Relaxed structures from a DFT study of an adlayer of CH3O on Al/Sc-terminated Al3Sc(111)

They can include metastable forms and reference structures, such as a clean host or a free molecule. Learned potentials proposed many of the starting structures, and made any amorphous part.

A slab (Al48C6H18O6Sc16), relaxed in rev-vdW-DF2 with the first 32 atoms held:
94
Lattice="11.5808 0 0 -5.7904 10.0292 0 0 0 25" pbc="T T F"
Sc 0 0 6
Al 2.895 0 6
Sc 5.79 0 6
Al 8.686 0 6
Al -1.448 2.507 6
Al 1.448 2.507 6
Al 4.343 2.507 6
Al 7.238 2.507 6
Sc -2.895 5.015 6
Al 0 5.015 6
Sc 2.895 5.015 6
Al 5.79 5.015 6
Al -4.343 7.522 6
Al -1.448 7.522 6
Al 1.448 7.522 6
Al 4.343 7.522 6
Al 1.448 0.836 8.364
Al 4.343 0.836 8.364
Al 7.238 0.836 8.364
Al 10.133 0.836 8.364
Sc 0 3.343 8.364
Al 2.895 3.343 8.364
Sc 5.79 3.343 8.364
Al 8.686 3.343 8.364
Al -1.448 5.85 8.364
Al 1.448 5.85 8.364
Al 4.343 5.85 8.364
Al 7.238 5.85 8.364
Sc -2.895 8.358 8.364
Al 0 8.358 8.364
Sc 2.895 8.358 8.364
Al 5.79 8.358 8.364
Al -0.014 1.649 10.673
Sc 2.855 1.653 10.719
Al 5.766 1.664 10.708
Al 1.468 4.183 10.748
Al 7.273 4.226 10.708
Sc 0.004 6.708 10.708
Al 2.872 6.669 10.738
Al -1.463 9.199 10.704
Al 4.33 9.212 10.715
Sc 8.665 1.721 10.769
Al -2.885 6.68 10.776
Sc 5.761 6.684 10.768
Al -4.312 9.145 10.77
Al 1.5 9.185 10.778
Al 4.379 4.141 10.853
Al -1.387 4.175 10.852
Sc 0.003 0.002 13.024
Sc -0.021 10.017 13.024
Al 4.267 2.349 13.116
Al 1.316 2.535 13.125
Al 6.984 2.576 13.084
Al 0.134 5.099 13.116
Al -1.483 7.605 13.125
Al 4.197 7.685 13.07
Al 8.708 0.053 13.157
Al -1.394 2.434 13.186
Sc 2.958 5.048 13.208
Al 5.888 5.037 13.19
Sc 8.714 4.962 13.223
Al -4.308 7.496 13.182
Al 1.478 7.558 13.195
Al -2.908 9.96 13.202
O 7.332 1.016 14.275
O 2.818 3.077 14.301
O -1.218 6.031 14.299
O 5.686 8.164 14.281
O 9.334 3.373 14.563
O 4.631 5.297 14.555
H 5.919 0.214 15.62
C 6.883 0.766 15.623
C 5.664 8.723 15.61
H 5.734 9.833 15.574
C 2.722 2.834 15.718
C -1.069 6.228 15.72
H 2.312 1.822 15.88
C 9.503 3.057 15.935
C 4.969 5.311 15.932
H -0.446 7.122 15.892
H 7.635 0.156 16.146
H 6.73 1.725 16.141
H 9.285 1.989 16.111
H 5.773 6.043 16.121
H 4.721 8.452 16.107
H 3.72 2.895 16.172
H 2.052 3.584 16.171
H -0.573 5.354 16.163
H -2.062 6.375 16.175
H 6.53 8.343 16.175
H -1.036 3.241 16.256
H 5.338 4.32 16.256
H 4.085 5.582 16.535
H 8.824 3.671 16.551

A slab (Al48C6H18O6Sc16), relaxed in rev-vdW-DF2 with the first 32 atoms held:
94
Lattice="11.5808 0 0 -5.7904 10.0292 0 0 0 25" pbc="T T F"
Sc 0 0 6
Al 2.895 0 6
Sc 5.79 0 6
Al 8.686 0 6
Al -1.448 2.507 6
Al 1.448 2.507 6
Al 4.343 2.507 6
Al 7.238 2.507 6
Sc -2.895 5.015 6
Al 0 5.015 6
Sc 2.895 5.015 6
Al 5.79 5.015 6
Al -4.343 7.522 6
Al -1.448 7.522 6
Al 1.448 7.522 6
Al 4.343 7.522 6
Al 1.448 0.836 8.364
Al 4.343 0.836 8.364
Al 7.238 0.836 8.364
Al 10.133 0.836 8.364
Sc 0 3.343 8.364
Al 2.895 3.343 8.364
Sc 5.79 3.343 8.364
Al 8.686 3.343 8.364
Al -1.448 5.85 8.364
Al 1.448 5.85 8.364
Al 4.343 5.85 8.364
Al 7.238 5.85 8.364
Sc -2.895 8.358 8.364
Al 0 8.358 8.364
Sc 2.895 8.358 8.364
Al 5.79 8.358 8.364
Al 0.01 1.671 10.687
Al 5.79 1.652 10.731
Sc 8.689 1.682 10.711
Al 4.347 4.197 10.726
Al -2.895 6.668 10.733
Sc 0.005 6.695 10.711
Al 2.905 6.685 10.686
Al -4.338 9.211 10.727
Sc 2.917 1.706 10.786
Al -1.425 4.168 10.773
Al 1.407 4.165 10.767
Al 7.197 4.16 10.825
Sc 5.812 6.722 10.785
Al -1.489 9.174 10.826
Al 1.47 9.183 10.773
Al 4.302 9.18 10.767
Sc 11.561 0.013 13.03
Sc 2.877 5.028 13.03
Al 2.812 0.026 13.143
Al 7.207 2.396 13.145
Al -1.38 2.487 13.131
Al -0.002 4.999 13.126
Al 5.708 5.043 13.138
Sc 8.699 4.987 13.11
Al -1.476 7.408 13.146
Al 1.516 7.502 13.13
Sc 0.011 10.004 13.111
Al 2.891 10.016 13.124
Al 1.364 2.503 13.207
Al 4.458 2.575 13.248
Al 4.258 7.518 13.206
Al -4.229 7.587 13.252
O 8.66 3.131 14.338
O 2.879 3.22 14.348
O -0.018 8.145 14.336
O 4.154 0.759 14.377
O 7.053 5.789 14.37
O 5.763 8.236 14.35
C 2.818 3.842 15.648
H 2.627 4.934 15.552
H 5.482 9.939 15.562
C 8.767 2.853 15.748
C 0.097 7.87 15.747
C 5.692 8.85 15.652
C 3.993 0.704 15.801
C 6.897 5.733 15.796
H 9.244 1.868 15.884
H 0.572 6.884 15.883
H 3.078 1.243 16.091
H 6.814 4.686 16.123
H 5.976 6.26 16.088
H -1.895 9.687 16.127
H 7.761 2.821 16.196
H 1.986 3.405 16.224
H 9.376 3.632 16.233
H 3.775 3.701 16.172
H -0.905 7.844 16.202
H 4.869 8.396 16.228
H 0.713 8.649 16.225
H -4.929 8.722 16.175
H 4.871 1.162 16.288
H 7.771 6.203 16.279

A slab (Al48C8H24O8Sc16), relaxed in rev-vdW-DF2 with the first 32 atoms held:
104
Lattice="11.5808 0 0 -5.7904 10.0292 0 0 0 25" pbc="T T F"
Sc 0 0 6
Al 2.895 0 6
Sc 5.79 0 6
Al 8.686 0 6
Al -1.448 2.507 6
Al 1.448 2.507 6
Al 4.343 2.507 6
Al 7.238 2.507 6
Sc -2.895 5.015 6
Al 0 5.015 6
Sc 2.895 5.015 6
Al 5.79 5.015 6
Al -4.343 7.522 6
Al -1.448 7.522 6
Al 1.448 7.522 6
Al 4.343 7.522 6
Al 1.448 0.836 8.364
Al 4.343 0.836 8.364
Al 7.238 0.836 8.364
Al 10.133 0.836 8.364
Sc 0 3.343 8.364
Al 2.895 3.343 8.364
Sc 5.79 3.343 8.364
Al 8.686 3.343 8.364
Al -1.448 5.85 8.364
Al 1.448 5.85 8.364
Al 4.343 5.85 8.364
Al 7.238 5.85 8.364
Sc -2.895 8.358 8.364
Al 0 8.358 8.364
Sc 2.895 8.358 8.364
Al 5.79 8.358 8.364
Sc 2.926 1.673 10.73
Sc 8.716 1.673 10.73
Al -1.451 4.202 10.682
Al 1.445 4.184 10.716
Al 4.34 4.202 10.682
Al 7.235 4.184 10.716
Al -2.912 6.71 10.727
Al 2.879 6.71 10.727
Al -1.424 9.183 10.746
Al 4.367 9.183 10.745
Al 0.018 1.727 10.824
Al 5.808 1.727 10.824
Sc -0.007 6.676 10.787
Sc 5.783 6.676 10.787
Al -4.385 9.208 10.766
Al 1.405 9.208 10.766
Sc -2.901 5.036 13.009
Sc 2.889 5.036 13.01
Al -3 9.928 12.975
Al 2.791 9.928 12.975
Al 1.534 2.581 13.091
Al 7.324 2.581 13.09
Sc 5.674 0.091 13.189
Sc 11.464 0.091 13.189
Al -1.488 2.615 13.155
Al 4.303 2.615 13.155
Al -0.058 4.919 13.201
Al 5.732 4.92 13.2
Al -1.55 7.523 13.156
Al 1.427 7.507 13.224
Al 4.24 7.523 13.157
Al 7.218 7.507 13.225
O 1.693 0.827 14.296
O 7.484 0.824 14.296
O 1.278 5.854 14.371
O 7.069 5.854 14.371
O -0.127 8.249 14.406
O 5.664 8.25 14.406
O 4.689 1.483 14.617
O 10.478 1.483 14.617
C 1.95 0.705 15.706
C 7.74 0.7 15.706
C 1.628 5.54 15.732
C 7.417 5.539 15.732
H 2.196 4.59 15.757
H 7.985 4.589 15.756
C -0.344 8.132 15.822
C 5.449 8.133 15.823
C -0.868 2.093 15.879
C 4.924 2.093 15.879
H 0.098 2.629 15.897
H 5.893 2.626 15.897
H -3.028 10.008 15.868
H 2.762 10.002 15.868
H -0.816 7.159 16.042
H 4.977 7.161 16.043
H 2.254 1.683 16.109
H 8.045 1.677 16.111
H 4.137 2.838 16.095
H 9.923 2.836 16.095
H -3.54 6.347 16.147
H 2.251 6.348 16.146
H 1.051 0.363 16.233
H 6.841 0.359 16.232
H -1.017 8.937 16.164
H 4.777 8.939 16.164
H 0.712 5.415 16.334
H 6.501 5.414 16.333
H 0.614 8.203 16.359
H 6.407 8.205 16.358
H 4.918 1.331 16.678
H 10.707 1.331 16.678

A slab (Al48C8H24O8Sc16), relaxed in rev-vdW-DF2 with the first 32 atoms held:
104
Lattice="11.5808 0 0 -5.7904 10.0292 0 0 0 25" pbc="T T F"
Sc 0 0 6
Al 2.895 0 6
Sc 5.79 0 6
Al 8.686 0 6
Al -1.448 2.507 6
Al 1.448 2.507 6
Al 4.343 2.507 6
Al 7.238 2.507 6
Sc -2.895 5.015 6
Al 0 5.015 6
Sc 2.895 5.015 6
Al 5.79 5.015 6
Al -4.343 7.522 6
Al -1.448 7.522 6
Al 1.448 7.522 6
Al 4.343 7.522 6
Al 1.448 0.836 8.364
Al 4.343 0.836 8.364
Al 7.238 0.836 8.364
Al 10.133 0.836 8.364
Sc 0 3.343 8.364
Al 2.895 3.343 8.364
Sc 5.79 3.343 8.364
Al 8.686 3.343 8.364
Al -1.448 5.85 8.364
Al 1.448 5.85 8.364
Al 4.343 5.85 8.364
Al 7.238 5.85 8.364
Sc -2.895 8.358 8.364
Al 0 8.358 8.364
Sc 2.895 8.358 8.364
Al 5.79 8.358 8.364
Al -0.01 1.659 10.707
Al 5.776 1.66 10.729
Al 1.45 4.144 10.729
Al 4.351 4.19 10.748
Sc -0.011 6.65 10.66
Al 2.884 6.711 10.744
Al -4.331 9.21 10.685
Al -1.43 9.208 10.722
Al 4.348 9.199 10.708
Sc 8.653 1.645 10.842
Sc 2.911 1.677 10.774
Al -1.468 4.194 10.783
Al 7.267 4.187 10.78
Al -2.9 6.701 10.824
Sc 5.795 6.721 10.76
Al 1.463 9.165 10.78
Al -1.384 7.67 12.941
Al -1.3 2.489 13.031
Sc 2.857 5.04 13.048
Al 5.712 5.007 12.987
Al 1.411 7.444 13.039
Sc -5.752 10.016 13.018
Sc 5.863 0.021 13.144
Al 1.421 2.513 13.116
Al 7.136 2.639 13.139
Al 0.026 4.99 13.117
Al 4.294 7.622 13.148
Al 4.391 2.5 13.214
Al -4.338 7.598 13.201
Al -2.931 9.978 13.175
Sc -2.9 5.06 13.325
Al 2.93 9.973 13.354
O 10.073 1.046 14.325
O 2.903 3.242 14.344
O 4.471 5.966 14.286
O 4.168 0.761 14.41
O 8.097 3.338 14.6
O -1.132 5.358 14.565
O 7.427 0.084 14.719
O 7.611 6.468 14.664
C 10.371 1.05 15.731
C 4.534 6.122 15.715
C 4.225 0.442 15.811
C 2.723 3.327 15.769
H -0.323 1.682 15.906
C 7.569 3.383 15.919
C -0.739 5.097 15.901
C -3.564 7.01 15.916
H -2.512 7.347 15.882
H 0.938 8.539 15.912
H -1.254 9.42 15.935
C 1.673 9.364 15.933
H -0.411 4.046 16.015
H 6.732 4.103 15.988
H 2.223 4.275 16.028
H 5.243 6.926 15.961
H 10.591 0.02 16.061
H 2.091 2.49 16.109
H 3.534 6.387 16.097
H 2.669 8.917 16.093
H 7.195 2.386 16.212
H 4.872 5.183 16.178
H 0.103 5.757 16.182
H -4.191 7.882 16.179
H 3.229 0.568 16.266
H 4.953 1.101 16.311
H 9.511 1.444 16.292
H 3.7 3.277 16.273
H 8.355 3.691 16.628
H -1.576 5.28 16.593
H 7.909 6.246 16.705
H 7.232 -0.001 16.785

A slab (Al48C8H24O8Sc16), relaxed in rev-vdW-DF2 with the first 32 atoms held:
104
Lattice="11.5808 0 0 -5.7904 10.0292 0 0 0 25" pbc="T T F"
Sc 0 0 6
Al 2.895 0 6
Sc 5.79 0 6
Al 8.686 0 6
Al -1.448 2.507 6
Al 1.448 2.507 6
Al 4.343 2.507 6
Al 7.238 2.507 6
Sc -2.895 5.015 6
Al 0 5.015 6
Sc 2.895 5.015 6
Al 5.79 5.015 6
Al -4.343 7.522 6
Al -1.448 7.522 6
Al 1.448 7.522 6
Al 4.343 7.522 6
Al 1.448 0.836 8.364
Al 4.343 0.836 8.364
Al 7.238 0.836 8.364
Al 10.133 0.836 8.364
Sc 0 3.343 8.364
Al 2.895 3.343 8.364
Sc 5.79 3.343 8.364
Al 8.686 3.343 8.364
Al -1.448 5.85 8.364
Al 1.448 5.85 8.364
Al 4.343 5.85 8.364
Al 7.238 5.85 8.364
Sc -2.895 8.358 8.364
Al 0 8.358 8.364
Sc 2.895 8.358 8.364
Al 5.79 8.358 8.364
Al -0.009 1.659 10.707
Al 5.776 1.66 10.73
Al 1.45 4.144 10.73
Al 4.351 4.189 10.748
Sc -0.011 6.649 10.66
Al 2.884 6.711 10.744
Al -4.33 9.21 10.684
Al -1.429 9.208 10.723
Al 4.349 9.198 10.707
Sc 8.653 1.645 10.843
Sc 2.911 1.677 10.774
Al -1.468 4.194 10.784
Al 7.268 4.186 10.78
Al -2.9 6.7 10.824
Sc 5.795 6.72 10.761
Al 1.464 9.165 10.78
Al -1.383 7.669 12.942
Al -1.3 2.489 13.032
Sc 2.857 5.04 13.048
Al 5.713 5.006 12.987
Al 1.411 7.443 13.038
Sc -5.751 10.015 13.016
Sc 5.864 0.02 13.144
Al 1.421 2.512 13.115
Al 7.136 2.639 13.139
Al 0.026 4.989 13.118
Al 4.295 7.621 13.149
Al 4.391 2.498 13.215
Al -4.338 7.598 13.201
Al -2.93 9.978 13.175
Sc -2.899 5.061 13.325
Al 2.932 9.973 13.354
O 10.076 1.045 14.325
O 2.901 3.24 14.344
O 4.473 5.964 14.285
O 4.168 0.76 14.412
O 8.104 3.334 14.598
O -1.132 5.361 14.566
O 7.428 0.081 14.718
O 7.609 6.467 14.665
C 10.387 1.046 15.729
C 4.531 6.112 15.715
C 4.232 0.432 15.81
C 2.72 3.312 15.77
H -0.3 1.669 15.896
C 7.589 3.375 15.922
C -0.736 5.101 15.902
C -3.571 7.008 15.918
H -2.519 7.349 15.886
H 0.965 8.518 15.902
H -1.231 9.413 15.926
C 1.68 9.361 15.932
H -0.433 4.043 16.022
H 6.741 4.081 15.998
H 2.203 4.248 16.035
H 5.226 6.927 15.967
H 10.6 0.013 16.055
H 2.105 2.461 16.104
H 3.527 6.356 16.098
H 2.685 8.937 16.102
H 7.237 2.373 16.223
H 4.887 5.176 16.172
H 0.125 5.742 16.171
H -4.201 7.877 16.181
H 3.236 0.54 16.268
H 4.951 1.098 16.313
H 9.535 1.446 16.298
H 3.698 3.276 16.273
H 8.378 3.699 16.621
H -1.562 5.311 16.598
H 7.904 6.242 16.705
H 1.425 10.018 16.783

A slab (Al48C8H24O8Sc16), relaxed in rev-vdW-DF2 with the first 32 atoms held:
104
Lattice="11.5808 0 0 -5.7904 10.0292 0 0 0 25" pbc="T T F"
Sc 0 0 6
Al 2.895 0 6
Sc 5.79 0 6
Al 8.686 0 6
Al -1.448 2.507 6
Al 1.448 2.507 6
Al 4.343 2.507 6
Al 7.238 2.507 6
Sc -2.895 5.015 6
Al 0 5.015 6
Sc 2.895 5.015 6
Al 5.79 5.015 6
Al -4.343 7.522 6
Al -1.448 7.522 6
Al 1.448 7.522 6
Al 4.343 7.522 6
Al 1.448 0.836 8.364
Al 4.343 0.836 8.364
Al 7.238 0.836 8.364
Al 10.133 0.836 8.364
Sc 0 3.343 8.364
Al 2.895 3.343 8.364
Sc 5.79 3.343 8.364
Al 8.686 3.343 8.364
Al -1.448 5.85 8.364
Al 1.448 5.85 8.364
Al 4.343 5.85 8.364
Al 7.238 5.85 8.364
Sc -2.895 8.358 8.364
Al 0 8.358 8.364
Sc 2.895 8.358 8.364
Al 5.79 8.358 8.364
Al -0.021 1.6 10.721
Al 5.779 1.669 10.665
Al 7.277 4.206 10.704
Al -2.902 6.683 10.692
Sc -0.072 6.655 10.723
Sc 5.766 6.751 10.746
Al -1.443 9.237 10.679
Al 4.365 9.209 10.707
Sc 8.646 1.62 10.752
Sc 2.887 1.743 10.785
Al -1.401 4.09 10.835
Al 1.453 4.191 10.791
Al 4.387 4.192 10.793
Al 2.858 6.653 10.774
Al 1.477 9.132 10.761
Al -4.269 9.189 10.853
Al 5.996 5.074 12.947
Sc 5.877 0.057 13.046
Al 7.156 2.643 13.012
Al 1.354 7.476 13.018
Al -1.544 7.759 13.009
Al 3.07 0.128 13.115
Al 10.083 2.306 13.128
Al 1.261 2.468 13.121
Sc -2.781 5.047 13.124
Al 4.153 7.559 13.117
Al 4.484 2.497 13.159
Al -4.237 7.444 13.16
Sc 5.8 9.927 13.215
Sc 2.992 4.97 13.253
Al 0.044 5.138 13.254
Al 2.941 9.939 13.259
O 8.604 3.099 14.248
O 1.748 0.942 14.322
O 1.23 3.982 14.331
O 6.473 8.353 14.55
O 7.413 0.338 14.554
O 3.858 3.436 14.642
O -1.221 5.304 14.623
O 3.988 6.419 14.605
C 1.956 0.842 15.748
C 8.509 3.183 15.684
H 5.471 4.301 15.659
C 4.663 3.558 15.804
C 1.122 3.965 15.77
C -1.278 6.076 15.818
H 2.32 6.78 15.816
H -0.494 6.856 15.823
H -2.255 6.581 15.896
C 3.425 6.807 15.855
H 6.107 6.846 15.932
C 6.502 7.875 15.886
H 1.227 8.79 15.864
C 1.51 9.859 15.877
H 8.011 4.125 15.968
H -3.469 9.866 15.986
H 2.716 1.574 16.052
H 7.924 2.333 16.057
H 5.131 2.587 16.053
H 9.521 3.156 16.113
H 0.221 3.401 16.061
H 1.045 4.998 16.135
H 3.72 7.837 16.114
H 2.015 3.497 16.191
H 1.007 1.031 16.275
H -4.044 7.864 16.273
H 6.519 0.389 16.42
H 2.47 9.968 16.415
H 5.892 8.527 16.533
H 3.776 6.125 16.647
H 4.046 3.881 16.662
H -1.148 5.424 16.7

A slab (Al48C10H30O10Sc16), relaxed in rev-vdW-DF2 with the first 32 atoms held:
114
Lattice="11.5808 0 0 -5.7904 10.0292 0 0 0 25" pbc="T T F"
Sc 0 0 6
Al 2.895 0 6
Sc 5.79 0 6
Al 8.686 0 6
Al -1.448 2.507 6
Al 1.448 2.507 6
Al 4.343 2.507 6
Al 7.238 2.507 6
Sc -2.895 5.015 6
Al 0 5.015 6
Sc 2.895 5.015 6
Al 5.79 5.015 6
Al -4.343 7.522 6
Al -1.448 7.522 6
Al 1.448 7.522 6
Al 4.343 7.522 6
Al 1.448 0.836 8.364
Al 4.343 0.836 8.364
Al 7.238 0.836 8.364
Al 10.133 0.836 8.364
Sc 0 3.343 8.364
Al 2.895 3.343 8.364
Sc 5.79 3.343 8.364
Al 8.686 3.343 8.364
Al -1.448 5.85 8.364
Al 1.448 5.85 8.364
Al 4.343 5.85 8.364
Al 7.238 5.85 8.364
Sc -2.895 8.358 8.364
Al 0 8.358 8.364
Sc 2.895 8.358 8.364
Al 5.79 8.358 8.364
Al 5.771 1.632 10.71
Sc 2.853 1.733 10.714
Al -1.476 4.175 10.742
Al 1.435 4.233 10.713
Al 7.251 4.195 10.728
Al -2.863 6.655 10.704
Al 2.911 6.655 10.741
Al -1.472 9.194 10.717
Al 1.436 9.196 10.709
Al -0.026 1.637 10.757
Sc 8.645 1.642 10.807
Al 4.377 4.161 10.808
Sc -0.005 6.727 10.751
Sc 5.848 6.674 10.774
Al -4.361 9.22 10.769
Al 4.355 9.213 10.761
Al 2.962 0.015 12.914
Al 4.263 7.475 12.912
Al 6.988 2.468 13.008
Al 10.082 2.582 13.031
Al -0.005 5.029 13.032
Al 4.318 2.433 13.122
Al 1.237 2.528 13.053
Sc 2.877 4.911 13.119
Al 1.547 7.549 13.05
Al -4.226 7.618 13.075
Sc -0.048 9.914 13.08
Al 5.842 5.045 13.247
Sc 8.679 5.003 13.181
Al -1.526 7.484 13.229
Al 2.864 9.966 13.328
Sc 5.751 10.004 13.274
O 7.255 1.014 14.312
O 1.337 6.019 14.311
O 4.41 6.079 14.275
O 1.237 1.296 14.491
O 3.412 3.336 14.544
O 9.279 3.357 14.551
O 6.499 8.344 14.577
O -0.517 8.386 14.6
O 9.89 0.188 14.727
O 7.069 5.338 14.655
H -0.508 3.627 15.567
H -3.487 9.164 15.636
C 7.024 1.161 15.721
C 1.071 6.015 15.721
C 4.266 6.463 15.656
H 3.474 7.218 15.722
C -1.594 3.618 15.753
C -4.308 8.44 15.766
C 1.123 1.597 15.877
H 6.053 1.652 15.878
C 3.848 3.131 15.877
H -0.016 6.02 15.888
C -0.917 8.57 15.948
H 1.252 2.676 16.05
H 4.874 3.506 16.022
H 7.294 3.794 16.043
C 7.087 4.874 15.997
H 5.205 6.902 16.009
H -3.865 7.461 16.012
H 3.842 2.054 16.119
H -1.461 9.525 16.076
C 3.969 9.782 16.07
H 7.009 0.174 16.201
H 7.824 1.771 16.163
H -1.864 4.603 16.168
H 1.505 5.112 16.181
H 1.506 6.909 16.192
H 3.063 9.166 16.205
H 0.139 1.3 16.266
H 3.989 5.597 16.268
H -1.575 7.746 16.278
H 1.901 1.064 16.446
H 4.833 9.177 16.375
H 9.762 2.845 16.512
H 6.135 5.072 16.507
H 3.18 3.645 16.59
H 7.876 5.399 16.562
H -0.033 8.586 16.608
H -4.93 8.77 16.615
H 9.68 0.618 16.753

A slab (Al48C10H30O10Sc16), relaxed in rev-vdW-DF2 with the first 32 atoms held:
114
Lattice="11.5808 0 0 -5.7904 10.0292 0 0 0 25" pbc="T T F"
Sc 0 0 6
Al 2.895 0 6
Sc 5.79 0 6
Al 8.686 0 6
Al -1.448 2.507 6
Al 1.448 2.507 6
Al 4.343 2.507 6
Al 7.238 2.507 6
Sc -2.895 5.015 6
Al 0 5.015 6
Sc 2.895 5.015 6
Al 5.79 5.015 6
Al -4.343 7.522 6
Al -1.448 7.522 6
Al 1.448 7.522 6
Al 4.343 7.522 6
Al 1.448 0.836 8.364
Al 4.343 0.836 8.364
Al 7.238 0.836 8.364
Al 10.133 0.836 8.364
Sc 0 3.343 8.364
Al 2.895 3.343 8.364
Sc 5.79 3.343 8.364
Al 8.686 3.343 8.364
Al -1.448 5.85 8.364
Al 1.448 5.85 8.364
Al 4.343 5.85 8.364
Al 7.238 5.85 8.364
Sc -2.895 8.358 8.364
Al 0 8.358 8.364
Sc 2.895 8.358 8.364
Al 5.79 8.358 8.364
Al 5.773 1.633 10.71
Sc 2.854 1.733 10.714
Al -1.475 4.176 10.742
Al 1.436 4.233 10.712
Al 7.252 4.196 10.728
Al -2.862 6.656 10.705
Al 2.911 6.655 10.742
Al -1.47 9.194 10.717
Al 1.438 9.196 10.71
Al -0.024 1.638 10.757
Sc 8.646 1.642 10.807
Al 4.379 4.162 10.808
Sc -0.004 6.727 10.751
Sc 5.849 6.674 10.774
Al -4.359 9.22 10.77
Al 4.355 9.213 10.761
Al 2.964 0.016 12.914
Al 4.264 7.476 12.912
Al 6.99 2.47 13.008
Al 10.083 2.582 13.029
Al -0.003 5.03 13.031
Al 4.319 2.433 13.122
Al 1.238 2.529 13.051
Sc 2.88 4.911 13.12
Al 1.549 7.55 13.052
Al -4.224 7.618 13.075
Sc -0.045 9.916 13.082
Al 5.844 5.047 13.25
Sc 8.682 5.004 13.181
Al -1.524 7.485 13.229
Al 2.867 9.967 13.33
Sc 5.754 10.005 13.274
O 7.258 1.017 14.312
O 1.34 6.018 14.311
O 4.412 6.08 14.277
O 1.24 1.297 14.488
O 3.418 3.337 14.545
O 9.282 3.357 14.55
O 6.505 8.347 14.579
O -0.511 8.386 14.599
O 9.895 0.192 14.728
O 7.073 5.344 14.656
H -0.498 3.609 15.559
H -3.471 9.162 15.626
C 7.033 1.168 15.722
C 1.074 6.008 15.722
C 4.27 6.471 15.656
H 3.474 7.223 15.72
C -1.583 3.599 15.752
C -4.299 8.447 15.765
C 1.152 1.599 15.875
H 6.065 1.664 15.88
C 3.871 3.15 15.874
H -0.013 6.011 15.889
C -0.906 8.569 15.949
H 1.273 2.679 16.045
H 4.894 3.538 16.005
C 7.105 4.891 16.001
H 5.208 6.918 16.003
H -3.865 7.468 16.02
H 3.881 2.074 16.125
H 7.295 3.808 16.053
H -1.446 9.526 16.081
C 3.978 9.785 16.072
H 7.015 0.183 16.204
H 7.837 1.776 16.159
H -1.85 4.577 16.184
H 1.508 5.103 16.178
H 1.509 6.9 16.197
H 3.07 9.173 16.209
H 0.18 1.29 16.286
H 4 5.608 16.274
H -1.564 7.747 16.28
H 1.95 1.076 16.427
H 4.84 9.175 16.371
H 9.776 2.815 16.499
H 6.164 5.111 16.524
H 7.912 5.407 16.548
H 3.204 3.661 16.591
H -0.018 8.582 16.606
H -4.916 8.793 16.612
H 9.696 0.619 16.757

A slab (Al48C10H30O10Sc16), relaxed in rev-vdW-DF2 with the first 32 atoms held:
114
Lattice="11.5808 0 0 -5.7904 10.0292 0 0 0 25" pbc="T T F"
Sc 0 0 6
Al 2.895 0 6
Sc 5.79 0 6
Al 8.686 0 6
Al -1.448 2.507 6
Al 1.448 2.507 6
Al 4.343 2.507 6
Al 7.238 2.507 6
Sc -2.895 5.015 6
Al 0 5.015 6
Sc 2.895 5.015 6
Al 5.79 5.015 6
Al -4.343 7.522 6
Al -1.448 7.522 6
Al 1.448 7.522 6
Al 4.343 7.522 6
Al 1.448 0.836 8.364
Al 4.343 0.836 8.364
Al 7.238 0.836 8.364
Al 10.133 0.836 8.364
Sc 0 3.343 8.364
Al 2.895 3.343 8.364
Sc 5.79 3.343 8.364
Al 8.686 3.343 8.364
Al -1.448 5.85 8.364
Al 1.448 5.85 8.364
Al 4.343 5.85 8.364
Al 7.238 5.85 8.364
Sc -2.895 8.358 8.364
Al 0 8.358 8.364
Sc 2.895 8.358 8.364
Al 5.79 8.358 8.364
Sc 8.665 1.644 10.717
Al -0.01 1.706 10.741
Sc 2.899 1.676 10.736
Al -1.454 4.187 10.698
Al 1.472 4.17 10.735
Al 4.37 4.178 10.732
Al 7.262 4.19 10.731
Al 2.886 6.648 10.694
Al -2.92 6.674 10.732
Al -4.366 9.207 10.719
Al -1.419 9.184 10.748
Al 4.349 9.192 10.731
Al 5.772 1.673 10.806
Sc -0.019 6.646 10.824
Sc 5.785 6.668 10.809
Al 1.424 9.213 10.756
Sc -0.007 0.074 13.039
Al -1.44 2.543 12.962
Al 7.259 2.691 12.979
Al 1.6 7.51 12.976
Al 4.301 7.675 13
Al -3.002 9.988 12.953
Al 4.37 2.501 13.134
Al 1.485 2.63 13.132
Sc -2.778 5.04 13.124
Sc 3.001 5.019 13.087
Al -1.516 7.629 13.065
Al 8.658 0.035 13.197
Al -4.311 7.543 13.17
Sc 5.75 -0.001 13.271
Al 5.816 4.977 13.318
Al 0.06 4.945 13.365
O 1.585 0.999 14.319
O 10.09 1.085 14.334
O 1.411 6.105 14.312
O 5.691 8.271 14.307
O 7.195 5.944 14.407
O 7.477 0.178 14.641
O 4.703 1.362 14.633
O -0.752 8.367 14.618
O -1.238 5.245 14.734
O 4.487 5.391 14.67
H -2.579 8.647 15.591
C 1.756 1.125 15.743
C 9.996 1.552 15.684
C 1.585 6.276 15.726
C 5.546 8.266 15.733
H 9.059 2.122 15.801
H 6.115 2.392 15.78
C 7.446 5.722 15.806
C -1.515 8.424 15.81
C 5.248 1.712 15.896
H -0.729 2.202 15.903
H 3.52 4.04 15.942
C 4.342 4.78 15.947
H 2.515 6.833 15.907
H 2.774 8.977 15.927
C 1.864 9.601 15.912
H 2.759 0.783 16.023
H 1.654 2.188 16.025
H 7.625 4.645 15.966
H 5.036 7.345 16.045
C -1.104 4.758 16.061
H -3.25 6.292 16.116
H 0.734 6.835 16.133
H 4.95 9.127 16.058
H -0.196 4.139 16.165
H 5.261 4.262 16.249
H 1.651 5.291 16.21
H 6.538 8.32 16.209
H 1.012 8.952 16.155
H 1 0.537 16.282
H -1.474 7.456 16.336
H 9.993 0.716 16.396
H 5.597 0.816 16.423
H -1.967 4.143 16.355
H 6.585 6.028 16.41
H 4.485 2.198 16.525
H -1.137 9.201 16.493
H 7.746 0.343 16.695
H 4.109 5.541 16.714
H -1.022 5.592 16.78
